Relaxed structures from a DFT study of Al at the Σ11 (332)[1-10] symmetric tilt grain boundary in bcc Mo

They can include metastable forms and reference structures, such as a clean host or a free molecule. Learned potentials proposed many of the starting structures, and made any amorphous part.

A periodic cell (AlMo151), relaxed in r2SCAN with the first 24 atoms held:
152
Lattice="8.9117 5.225 0 -8.9117 5.225 0 0 0 25.9668" pbc="T T T"
Mo 0 1.098 0.653
Mo -4.456 6.323 0.653
Mo 0 6.323 0.653
Mo 4.456 6.323 0.653
Mo -6.684 4.911 0.96
Mo -2.228 4.911 0.96
Mo 2.228 4.911 0.96
Mo 6.684 4.911 0.96
Mo -4.456 3.46 1.868
Mo 0 3.46 1.868
Mo 4.456 3.46 1.868
Mo 0 8.685 1.868
Mo 0 0.848 24.099
Mo -4.456 6.073 24.099
Mo 0 6.073 24.099
Mo 4.456 6.073 24.099
Mo -2.228 2.299 25.007
Mo 2.228 2.299 25.007
Mo -2.228 7.524 25.007
Mo 2.228 7.524 25.007
Mo -4.456 3.711 25.314
Mo 0 3.711 25.314
Mo 4.456 3.711 25.314
Mo 0 8.936 25.314
Mo 2.227 2.026 2.449
Mo -2.228 7.251 2.449
Mo -2.228 2.027 2.456
Mo 2.227 7.252 2.455
Mo 4.456 5.808 3.148
Mo 0.001 0.584 3.152
Mo -4.456 5.807 3.151
Mo -0.001 5.808 3.152
Mo -6.684 4.398 3.785
Mo -2.227 4.398 3.787
Mo 2.227 4.397 3.786
Mo 6.685 4.397 3.787
Mo -4.456 2.964 4.496
Mo 0.001 2.963 4.493
Mo 4.456 2.965 4.486
Mo -0.001 8.19 4.493
Mo -2.226 1.541 5.144
Mo 2.233 1.542 5.15
Mo -2.228 6.766 5.148
Mo 2.231 6.765 5.144
Mo 0.002 0.11 5.824
Mo -4.455 5.333 5.822
Mo 0.002 5.336 5.826
Mo 4.457 5.33 5.824
Mo -2.223 3.909 6.493
Mo 2.229 3.905 6.494
Mo -2.224 9.131 6.495
Mo 2.228 9.133 6.492
Mo 0.005 2.48 7.167
Mo -4.451 7.706 7.168
Mo 0.002 7.705 7.165
Mo 4.461 7.702 7.168
Mo -6.682 6.274 7.849
Mo -2.225 6.274 7.848
Mo 2.233 6.278 7.846
Mo 6.685 6.277 7.843
Mo 4.46 4.84 8.495
Mo -4.452 4.852 8.479
Mo -0.005 4.853 8.502
Mo 0.016 10.077 8.503
Mo -2.218 3.418 9.195
Mo 2.23 3.423 9.202
Mo -2.219 8.647 9.201
Mo 2.226 8.642 9.194
Mo 0 2.003 9.835
Mo -4.451 7.225 9.806
Mo 0.007 7.228 9.835
Mo 4.462 7.219 9.832
Mo 2.233 5.788 10.527
Mo 6.689 5.787 10.525
Mo -6.639 5.818 10.587
Mo -2.259 5.816 10.586
Mo -4.453 4.317 11.081
Mo 4.464 4.339 11.129
Mo 0.005 4.363 11.108
Mo 0.008 9.587 11.107
Mo -2.223 2.92 12.032
Mo 2.233 8.144 12.027
Mo 2.177 2.916 12.053
Mo -2.167 8.142 12.055
Mo -0.015 1.51 12.334
Al -4.45 6.669 12.335
Mo 0.023 6.736 12.334
Mo 4.461 6.726 12.331
Mo -0.017 4.144 13.631
Mo 4.455 4.096 13.621
Mo -4.453 4.159 13.615
Mo 0.022 9.371 13.631
Mo -6.672 5.575 13.934
Mo -2.231 5.576 13.939
Mo 2.238 5.537 13.955
Mo 6.679 5.537 13.953
Mo -0.002 1.778 14.848
Mo 0.006 7.004 14.846
Mo 4.46 6.998 14.836
Mo -4.453 6.995 14.866
Mo -2.231 3.199 15.435
Mo 2.223 3.199 15.427
Mo -2.219 8.426 15.424
Mo 2.237 8.425 15.435
Mo -0.002 4.648 16.128
Mo 4.458 4.644 16.124
Mo -4.454 4.651 16.13
Mo 0.007 9.874 16.128
Mo -6.683 6.054 16.767
Mo -2.225 6.053 16.767
Mo 2.232 6.054 16.761
Mo 6.682 6.054 16.763
Mo 0.003 2.262 17.473
Mo -4.453 7.495 17.472
Mo 0.001 7.487 17.473
Mo 4.459 7.485 17.468
Mo -2.227 3.685 18.121
Mo 2.228 3.683 18.124
Mo -2.225 8.908 18.123
Mo 2.229 8.909 18.122
Mo -4.454 5.111 18.802
Mo 0.003 5.112 18.801
Mo 4.457 5.109 18.797
Mo 0.003 10.337 18.802
Mo -2.227 1.312 19.472
Mo 2.231 1.313 19.471
Mo -2.229 6.537 19.471
Mo 2.23 6.536 19.472
Mo -4.454 2.737 20.144
Mo 0 2.738 20.146
Mo 4.456 2.737 20.149
Mo 0.002 7.963 20.146
Mo -6.682 4.165 20.823
Mo -2.226 4.165 20.823
Mo 2.229 4.166 20.825
Mo 6.685 4.165 20.824
Mo 0 0.363 21.472
Mo -4.456 5.586 21.472
Mo -0.001 5.588 21.471
Mo 4.455 5.588 21.473
Mo -2.227 1.793 22.18
Mo 2.229 1.792 22.181
Mo -2.225 7.018 22.181
Mo 2.229 7.017 22.18
Mo -4.456 3.2 22.817
Mo 0 3.201 22.818
Mo 4.456 3.2 22.817
Mo 0 8.426 22.818
Mo -6.684 4.646 23.511
Mo -2.227 4.646 23.511
Mo 2.227 4.646 23.512
Mo 6.683 4.646 23.512

A periodic cell (AlMo151), relaxed in r2SCAN with the first 24 atoms held:
152
Lattice="8.9117 5.225 0 -8.9117 5.225 0 0 0 25.9668" pbc="T T T"
Mo 0 1.098 0.653
Mo -4.456 6.323 0.653
Mo 0 6.323 0.653
Mo 4.456 6.323 0.653
Mo -6.684 4.911 0.96
Mo -2.228 4.911 0.96
Mo 2.228 4.911 0.96
Mo 6.684 4.911 0.96
Mo -4.456 3.46 1.868
Mo 0 3.46 1.868
Mo 4.456 3.46 1.868
Mo 0 8.685 1.868
Mo 0 0.848 24.099
Mo -4.456 6.073 24.099
Mo 0 6.073 24.099
Mo 4.456 6.073 24.099
Mo -2.228 2.299 25.007
Mo 2.228 2.299 25.007
Mo -2.228 7.524 25.007
Mo 2.228 7.524 25.007
Mo -4.456 3.711 25.314
Mo 0 3.711 25.314
Mo 4.456 3.711 25.314
Mo 0 8.936 25.314
Mo 2.226 2.006 2.447
Mo -2.228 7.232 2.449
Mo -2.229 2.008 2.453
Mo 2.226 7.232 2.451
Mo 4.456 5.788 3.15
Mo 0 0.561 3.153
Mo -4.456 5.787 3.155
Mo -0.001 5.786 3.153
Mo -6.683 4.366 3.788
Mo -2.227 4.367 3.788
Mo 2.23 4.368 3.793
Mo 6.682 4.367 3.792
Mo -4.458 2.925 4.494
Mo -0.001 2.929 4.494
Mo 4.454 2.926 4.492
Mo -0.001 8.154 4.495
Mo -2.224 1.493 5.15
Mo 2.225 1.495 5.147
Mo -2.224 6.721 5.148
Mo 2.225 6.718 5.149
Mo -0.003 0.058 5.823
Mo -4.456 5.279 5.824
Mo 0.002 5.283 5.824
Mo 4.456 5.282 5.824
Mo 2.225 3.848 6.497
Mo -2.228 3.853 6.493
Mo -2.227 9.073 6.498
Mo 2.227 9.079 6.495
Mo -4.456 7.636 7.144
Mo 0.011 2.418 7.173
Mo -0.01 7.644 7.173
Mo 4.456 7.63 7.159
Mo -6.698 6.201 7.848
Mo -2.217 6.201 7.848
Mo 2.222 6.206 7.857
Mo 6.689 6.206 7.857
Mo -4.455 4.761 8.483
Mo -0.003 4.777 8.494
Mo 4.456 4.775 8.45
Mo 0.003 10.002 8.495
Mo -2.225 3.338 9.192
Mo 2.269 3.358 9.243
Mo -2.268 8.581 9.241
Mo 2.225 8.563 9.192
Mo 0.001 1.912 9.81
Mo -4.458 7.07 9.757
Mo -0.003 7.137 9.812
Mo 4.456 7.119 9.812
Mo -6.682 5.653 10.611
Mo -2.227 5.653 10.613
Mo 2.203 5.68 10.621
Mo 6.712 5.681 10.623
Mo -4.455 4.208 11.011
Mo -0.008 4.233 11.027
Al 4.459 4.152 10.99
Mo 0.01 9.457 11.026
Mo 0.027 1.466 12.305
Mo 4.461 6.638 12.276
Mo -4.449 6.715 12.27
Mo -0.012 6.689 12.306
Mo -2.225 2.827 12.542
Mo 2.238 2.875 12.508
Mo 2.248 8.05 12.541
Mo -2.215 8.1 12.509
Mo -4.44 4.259 13.534
Mo 4.469 4.26 13.542
Mo 0.006 4.253 13.559
Mo 0.022 9.479 13.558
Mo -6.664 5.688 14.074
Mo -2.222 5.687 14.075
Mo 2.228 5.683 14.066
Mo 6.709 5.683 14.062
Mo 0.018 1.9 14.799
Mo -4.444 7.134 14.781
Mo 0.005 7.125 14.799
Mo 4.467 7.123 14.78
Mo -2.222 3.296 15.428
Mo 2.242 3.298 15.432
Mo -2.218 8.524 15.431
Mo 2.246 8.522 15.426
Mo -4.445 4.729 16.124
Mo 0.01 4.728 16.134
Mo 4.467 4.739 16.123
Mo 0.011 9.954 16.134
Mo -6.671 6.138 16.774
Mo -2.222 6.138 16.773
Mo 2.238 6.138 16.775
Mo 6.693 6.138 16.774
Mo 0.009 2.338 17.466
Mo -4.446 7.563 17.461
Mo 0.011 7.563 17.465
Mo 4.465 7.563 17.46
Mo -2.221 3.753 18.126
Mo 2.238 3.755 18.125
Mo -2.222 8.979 18.125
Mo 2.238 8.977 18.126
Mo -4.448 5.174 18.803
Mo 0.006 5.173 18.805
Mo 4.463 5.173 18.804
Mo 0.008 10.399 18.805
Mo -2.223 1.369 19.478
Mo 2.234 1.369 19.476
Mo -2.223 6.595 19.476
Mo 2.234 6.595 19.479
Mo -4.451 2.785 20.144
Mo 0.005 2.785 20.143
Mo 4.461 2.784 20.143
Mo 0.004 8.009 20.143
Mo -6.679 4.207 20.825
Mo -2.224 4.208 20.825
Mo 2.232 4.207 20.826
Mo 6.688 4.208 20.826
Mo 0.003 0.394 21.475
Mo -4.453 5.62 21.475
Mo 0.001 5.62 21.475
Mo 4.458 5.62 21.475
Mo -2.226 1.821 22.179
Mo 2.23 1.821 22.179
Mo -2.225 7.046 22.179
Mo 2.231 7.046 22.18
Mo -4.454 3.22 22.818
Mo 0.001 3.219 22.818
Mo 4.457 3.221 22.818
Mo 0.003 8.445 22.818
Mo -6.683 4.662 23.512
Mo -2.228 4.662 23.512
Mo 2.229 4.662 23.511
Mo 6.684 4.661 23.51

A periodic cell (Mo152), relaxed in r2SCAN with the first 24 atoms held:
152
Lattice="8.9117 5.225 0 -8.9117 5.225 0 0 0 25.9668" pbc="T T T"
Mo 0 1.098 0.653
Mo -4.456 6.323 0.653
Mo 0 6.323 0.653
Mo 4.456 6.323 0.653
Mo -6.684 4.911 0.96
Mo -2.228 4.911 0.96
Mo 2.228 4.911 0.96
Mo 6.684 4.911 0.96
Mo -4.456 3.46 1.868
Mo 0 3.46 1.868
Mo 4.456 3.46 1.868
Mo 0 8.685 1.868
Mo 0 0.848 24.099
Mo -4.456 6.073 24.099
Mo 0 6.073 24.099
Mo 4.456 6.073 24.099
Mo -2.228 2.299 25.007
Mo 2.228 2.299 25.007
Mo -2.228 7.524 25.007
Mo 2.228 7.524 25.007
Mo -4.456 3.711 25.314
Mo 0 3.711 25.314
Mo 4.456 3.711 25.314
Mo 0 8.936 25.314
Mo -2.229 2.008 2.449
Mo 2.226 2.008 2.449
Mo -2.229 7.233 2.449
Mo 2.227 7.233 2.449
Mo -0.001 0.563 3.154
Mo -4.457 5.788 3.154
Mo -0.001 5.788 3.154
Mo 4.455 5.788 3.154
Mo -6.684 4.368 3.787
Mo -2.228 4.368 3.787
Mo 2.228 4.368 3.787
Mo 6.684 4.368 3.787
Mo -4.458 2.931 4.492
Mo -0.002 2.931 4.492
Mo 4.453 2.931 4.491
Mo -0.002 8.156 4.492
Mo -2.227 1.498 5.148
Mo 2.229 1.498 5.148
Mo -2.227 6.723 5.148
Mo 2.229 6.723 5.148
Mo 0 0.062 5.821
Mo -4.456 5.287 5.82
Mo -0.001 5.287 5.821
Mo 4.455 5.287 5.821
Mo -2.229 3.854 6.494
Mo 2.227 3.855 6.494
Mo -2.229 9.079 6.494
Mo 2.227 9.079 6.494
Mo 0.001 2.42 7.158
Mo -4.455 7.645 7.158
Mo 0.001 7.645 7.158
Mo 4.457 7.645 7.159
Mo -6.685 6.207 7.854
Mo -2.229 6.207 7.854
Mo 2.226 6.207 7.854
Mo 6.683 6.207 7.854
Mo -4.456 4.785 8.489
Mo 0 4.785 8.489
Mo 4.456 4.785 8.489
Mo 0 10.01 8.489
Mo -2.228 3.341 9.194
Mo 2.227 3.341 9.195
Mo -2.227 8.566 9.195
Mo 2.228 8.566 9.194
Mo -0.001 1.912 9.806
Mo -4.457 7.136 9.806
Mo -0.001 7.137 9.806
Mo 4.454 7.136 9.806
Mo -6.683 5.665 10.614
Mo -2.228 5.665 10.614
Mo 2.228 5.665 10.614
Mo 6.684 5.665 10.614
Mo -4.455 4.221 11.012
Mo -0.001 4.222 11.012
Mo 4.456 4.221 11.011
Mo 0.001 9.447 11.012
Mo 0.004 1.461 12.296
Mo -4.453 6.686 12.296
Mo 0.003 6.686 12.296
Mo 4.459 6.685 12.296
Mo -2.22 2.844 12.54
Mo 2.235 2.845 12.54
Mo -2.221 8.07 12.54
Mo 2.235 8.069 12.54
Mo -4.448 4.258 13.55
Mo 0.008 4.258 13.551
Mo 4.464 4.258 13.551
Mo 0.008 9.482 13.551
Mo -6.676 5.689 14.077
Mo -2.22 5.689 14.077
Mo 2.235 5.689 14.078
Mo 6.691 5.689 14.078
Mo 0.006 1.901 14.795
Mo -4.45 7.126 14.795
Mo 0.006 7.126 14.796
Mo 4.462 7.126 14.795
Mo -2.222 3.299 15.432
Mo 2.234 3.299 15.432
Mo -2.222 8.524 15.432
Mo 2.234 8.524 15.432
Mo -4.45 4.729 16.134
Mo 0.006 4.729 16.134
Mo 4.462 4.729 16.134
Mo 0.006 9.954 16.134
Mo -6.679 6.138 16.778
Mo -2.223 6.138 16.778
Mo 2.233 6.138 16.779
Mo 6.688 6.138 16.779
Mo 0.005 2.339 17.465
Mo -4.451 7.564 17.465
Mo 0.005 7.564 17.465
Mo 4.461 7.564 17.465
Mo -2.224 3.753 18.13
Mo 2.232 3.753 18.13
Mo -2.224 8.978 18.13
Mo 2.232 8.978 18.13
Mo -4.452 5.175 18.806
Mo 0.004 5.174 18.806
Mo 4.46 5.174 18.806
Mo 0.004 10.399 18.806
Mo -2.226 1.37 19.479
Mo 2.23 1.37 19.479
Mo -2.226 6.595 19.479
Mo 2.23 6.595 19.479
Mo -4.454 2.785 20.146
Mo 0.002 2.785 20.146
Mo 4.458 2.785 20.146
Mo 0.002 8.01 20.146
Mo -6.682 4.208 20.827
Mo -2.226 4.208 20.827
Mo 2.23 4.208 20.827
Mo 6.686 4.208 20.827
Mo 0 0.395 21.476
Mo -4.456 5.62 21.476
Mo 0 5.62 21.476
Mo 4.456 5.62 21.476
Mo -2.227 1.822 22.181
Mo 2.229 1.821 22.181
Mo -2.227 7.046 22.181
Mo 2.229 7.046 22.181
Mo -4.456 3.22 22.819
Mo 0 3.22 22.819
Mo 4.456 3.22 22.819
Mo 0 8.445 22.819
Mo -6.684 4.662 23.514
Mo -2.228 4.662 23.514
Mo 2.228 4.662 23.514
Mo 6.683 4.662 23.514

A periodic cell (AlMo151), relaxed in r2SCAN with the first 24 atoms held:
152
Lattice="8.9117 5.225 0 -8.9117 5.225 0 0 0 25.9668" pbc="T T T"
Mo 0 1.098 0.653
Mo -4.456 6.323 0.653
Mo 0 6.323 0.653
Mo 4.456 6.323 0.653
Mo -6.684 4.911 0.96
Mo -2.228 4.911 0.96
Mo 2.228 4.911 0.96
Mo 6.684 4.911 0.96
Mo -4.456 3.46 1.868
Mo 0 3.46 1.868
Mo 4.456 3.46 1.868
Mo 0 8.685 1.868
Mo 0 0.848 24.099
Mo -4.456 6.073 24.099
Mo 0 6.073 24.099
Mo 4.456 6.073 24.099
Mo -2.228 2.299 25.007
Mo 2.228 2.299 25.007
Mo -2.228 7.524 25.007
Mo 2.228 7.524 25.007
Mo -4.456 3.711 25.314
Mo 0 3.711 25.314
Mo 4.456 3.711 25.314
Mo 0 8.936 25.314
Mo -2.228 7.25 2.445
Mo -2.229 2.024 2.458
Mo 2.227 2.022 2.453
Mo 2.227 7.249 2.453
Mo -0.001 0.58 3.151
Mo -4.453 5.807 3.155
Mo -0.003 5.807 3.155
Mo 4.456 5.804 3.151
Mo -6.684 4.393 3.787
Mo -2.228 4.394 3.788
Mo 2.23 4.393 3.787
Mo 6.685 4.391 3.786
Mo -4.458 2.962 4.495
Mo 0.001 2.961 4.496
Mo 4.456 2.959 4.494
Mo 0 8.184 4.493
Mo -2.226 1.535 5.147
Mo 2.227 1.534 5.143
Mo -2.225 6.761 5.149
Mo 2.232 6.759 5.143
Mo -0.002 0.106 5.822
Mo -4.455 5.326 5.821
Mo 0.002 5.327 5.821
Mo 4.462 5.331 5.823
Mo -2.226 3.901 6.49
Mo 2.221 3.901 6.501
Mo -2.226 9.124 6.49
Mo 2.238 9.125 6.501
Mo 0.002 2.472 7.166
Mo -4.456 7.7 7.153
Mo 0.007 7.701 7.154
Mo 4.461 7.696 7.164
Mo -6.683 6.259 7.84
Mo -2.227 6.271 7.838
Mo 2.233 6.259 7.841
Mo 6.687 6.263 7.856
Mo -4.421 4.849 8.502
Mo 4.466 4.844 8.488
Mo -0.028 4.85 8.502
Mo 0 10.069 8.487
Mo -2.224 3.392 9.219
Mo 2.236 3.396 9.188
Mo -2.223 8.618 9.21
Mo 2.231 8.622 9.189
Mo 0.008 1.99 9.833
Mo -4.458 7.226 9.805
Mo 0.008 7.227 9.806
Mo 4.455 7.215 9.833
Mo -6.68 5.766 10.527
Mo 2.235 5.766 10.528
Mo 6.689 5.75 10.569
Al -2.223 5.815 10.663
Mo -4.488 4.313 11.092
Mo 0.045 4.312 11.091
Mo 4.447 4.337 11.072
Mo 0.021 9.562 11.07
Mo -2.223 2.928 12.023
Mo 2.242 2.879 12.073
Mo 2.223 8.103 12.08
Mo 0.003 1.485 12.333
Mo -4.431 6.683 12.279
Mo -0.018 6.682 12.279
Mo 4.461 6.711 12.333
Mo -2.224 8.101 12.517
Mo -4.453 4.149 13.627
Mo -0.004 4.151 13.627
Mo 4.472 4.168 13.599
Mo -0.014 9.394 13.597
Mo -6.681 5.579 13.981
Mo -2.227 5.579 14.005
Mo 2.228 5.575 13.977
Mo 6.685 5.625 14.009
Mo 0.006 1.804 14.841
Mo -4.461 7.032 14.804
Mo 0.005 7.033 14.803
Mo 4.449 7.03 14.841
Mo -2.229 3.223 15.441
Mo 2.237 3.225 15.422
Mo -2.226 8.446 15.441
Mo 2.219 8.45 15.424
Mo -4.456 4.667 16.128
Mo 0.003 4.667 16.127
Mo 4.456 4.663 16.128
Mo 0.001 9.887 16.128
Mo -6.682 6.073 16.766
Mo -2.228 6.072 16.755
Mo 2.225 6.072 16.765
Mo 6.683 6.073 16.773
Mo 0.005 2.277 17.47
Mo -4.454 7.504 17.464
Mo 0 7.504 17.464
Mo 4.454 7.502 17.471
Mo -2.228 3.699 18.126
Mo 2.229 3.7 18.123
Mo -2.228 8.923 18.125
Mo 2.227 8.925 18.123
Mo -4.452 5.125 18.799
Mo -0.002 5.125 18.8
Mo 4.455 5.124 18.802
Mo 0.002 10.349 18.802
Mo -2.228 1.327 19.473
Mo 2.228 1.324 19.471
Mo -2.228 6.549 19.473
Mo 2.227 6.549 19.472
Mo -4.458 2.747 20.146
Mo 0 2.747 20.145
Mo 4.454 2.746 20.143
Mo 0.001 7.972 20.143
Mo -6.683 4.173 20.822
Mo -2.228 4.175 20.826
Mo 2.229 4.174 20.822
Mo 6.684 4.173 20.823
Mo -0.001 0.368 21.472
Mo -4.457 5.593 21.47
Mo -0.001 5.593 21.471
Mo 4.455 5.594 21.473
Mo -2.227 1.799 22.181
Mo 2.229 1.798 22.18
Mo -2.227 7.025 22.18
Mo 2.228 7.023 22.181
Mo -4.458 3.205 22.817
Mo 0 3.204 22.817
Mo 4.455 3.204 22.817
Mo 0 8.429 22.817
Mo -6.685 4.65 23.512
Mo -2.229 4.65 23.511
Mo 2.228 4.649 23.512
Mo 6.683 4.649 23.513

A periodic cell (AlMo151), relaxed in r2SCAN with the first 24 atoms held:
152
Lattice="8.9117 5.225 0 -8.9117 5.225 0 0 0 25.9668" pbc="T T T"
Mo 0 1.098 0.653
Mo -4.456 6.323 0.653
Mo 0 6.323 0.653
Mo 4.456 6.323 0.653
Mo -6.684 4.911 0.96
Mo -2.228 4.911 0.96
Mo 2.228 4.911 0.96
Mo 6.684 4.911 0.96
Mo -4.456 3.46 1.868
Mo 0 3.46 1.868
Mo 4.456 3.46 1.868
Mo 0 8.685 1.868
Mo 0 0.848 24.099
Mo -4.456 6.073 24.099
Mo 0 6.073 24.099
Mo 4.456 6.073 24.099
Mo -2.228 2.299 25.007
Mo 2.228 2.299 25.007
Mo -2.228 7.524 25.007
Mo 2.228 7.524 25.007
Mo -4.456 3.711 25.314
Mo 0 3.711 25.314
Mo 4.456 3.711 25.314
Mo 0 8.936 25.314
Mo -2.229 2.04 2.454
Mo 2.228 2.041 2.457
Mo -2.229 7.264 2.454
Mo 2.226 7.265 2.458
Mo 0.001 0.598 3.149
Mo -4.457 5.823 3.149
Mo 0 5.824 3.15
Mo 4.455 5.822 3.148
Mo -6.684 4.419 3.785
Mo -2.228 4.419 3.789
Mo 2.226 4.418 3.786
Mo 6.684 4.42 3.784
Mo -4.454 2.991 4.493
Mo -0.002 2.991 4.492
Mo 4.459 2.993 4.495
Mo -0.005 8.217 4.495
Mo -2.227 1.572 5.139
Mo 2.23 1.574 5.143
Mo -2.227 6.798 5.142
Mo 2.231 6.799 5.143
Mo 0.005 0.148 5.822
Mo -4.459 5.372 5.823
Mo 0.004 5.372 5.825
Mo 4.454 5.372 5.821
Mo -6.679 3.948 6.489
Mo 2.227 3.95 6.49
Mo -2.225 3.954 6.494
Mo 6.686 3.953 6.495
Mo -0.003 2.531 7.165
Mo -4.454 7.753 7.161
Mo 0.004 7.752 7.159
Mo 4.466 7.757 7.166
Mo -2.227 6.329 7.833
Mo 2.225 6.333 7.85
Mo 6.686 6.33 7.835
Mo -6.675 6.332 7.85
Mo -4.453 4.911 8.499
Mo 0.005 4.912 8.501
Mo 4.451 4.912 8.482
Mo 0.015 10.137 8.483
Mo -2.222 3.485 9.208
Mo 2.224 3.476 9.192
Mo -2.224 8.721 9.175
Mo 2.241 8.702 9.191
Mo -0.002 2.079 9.834
Mo -4.429 7.304 9.837
Mo -0.018 7.304 9.836
Mo 4.468 7.303 9.833
Mo 6.69 5.843 10.524
Mo -6.673 5.862 10.538
Mo -2.223 5.867 10.54
Mo 2.231 5.862 10.537
Mo 4.44 4.453 11.113
Mo 0.025 9.678 11.112
Mo -4.456 4.458 11.155
Mo 0.011 4.458 11.158
Mo 2.225 2.973 11.947
Mo 2.238 8.2 11.944
Mo -2.224 2.989 11.962
Al -2.224 8.354 12.04
Mo 0.001 1.579 12.348
Mo 4.466 6.804 12.348
Mo -4.459 6.809 12.384
Mo 0.014 6.812 12.384
Mo -2.224 5.521 13.402
Mo 4.473 4.076 13.617
Mo -0.014 9.3 13.617
Mo -4.454 4.088 13.658
Mo -0.006 4.089 13.659
Mo -6.677 5.49 13.881
Mo 2.224 5.488 13.876
Mo 6.686 5.518 13.92
Mo 0.003 1.69 14.881
Mo -4.474 6.914 14.918
Mo 0.014 6.914 14.919
Mo 4.453 6.916 14.879
Mo -2.229 3.133 15.407
Mo 2.23 3.144 15.416
Mo -2.228 8.34 15.399
Mo 2.225 8.367 15.417
Mo -4.45 4.584 16.143
Mo -0.008 4.585 16.144
Mo 4.455 4.584 16.131
Mo -0.002 9.809 16.13
Mo -6.694 5.999 16.773
Mo -2.231 6 16.758
Mo 2.235 6 16.772
Mo 6.682 5.997 16.764
Mo -0.001 2.21 17.474
Mo -4.457 7.438 17.478
Mo 0.002 7.438 17.478
Mo 4.456 7.435 17.475
Mo -2.23 3.633 18.12
Mo 2.225 3.637 18.117
Mo -2.23 8.856 18.108
Mo 2.228 8.862 18.117
Mo -4.456 5.069 18.802
Mo -0.001 5.07 18.802
Mo 4.46 5.07 18.798
Mo -0.004 10.295 18.799
Mo -6.687 6.499 19.476
Mo -2.229 6.499 19.474
Mo 2.229 6.499 19.477
Mo 6.684 6.501 19.473
Mo -4.457 2.704 20.147
Mo 0 2.704 20.147
Mo 4.455 2.704 20.147
Mo -0.001 7.93 20.147
Mo -6.684 4.137 20.821
Mo -2.228 4.139 20.82
Mo 2.228 4.138 20.82
Mo 6.683 4.135 20.822
Mo -0.003 0.338 21.475
Mo -4.456 5.565 21.474
Mo -0.003 5.564 21.474
Mo 4.456 5.564 21.475
Mo -2.227 1.772 22.179
Mo 2.228 1.773 22.182
Mo -2.227 6.999 22.181
Mo 2.229 6.999 22.182
Mo -4.457 3.188 22.816
Mo -0.001 3.188 22.816
Mo 4.454 3.187 22.815
Mo -0.001 8.412 22.815
Mo -6.684 4.634 23.515
Mo -2.229 4.633 23.515
Mo 2.228 4.634 23.514
Mo 6.683 4.635 23.516
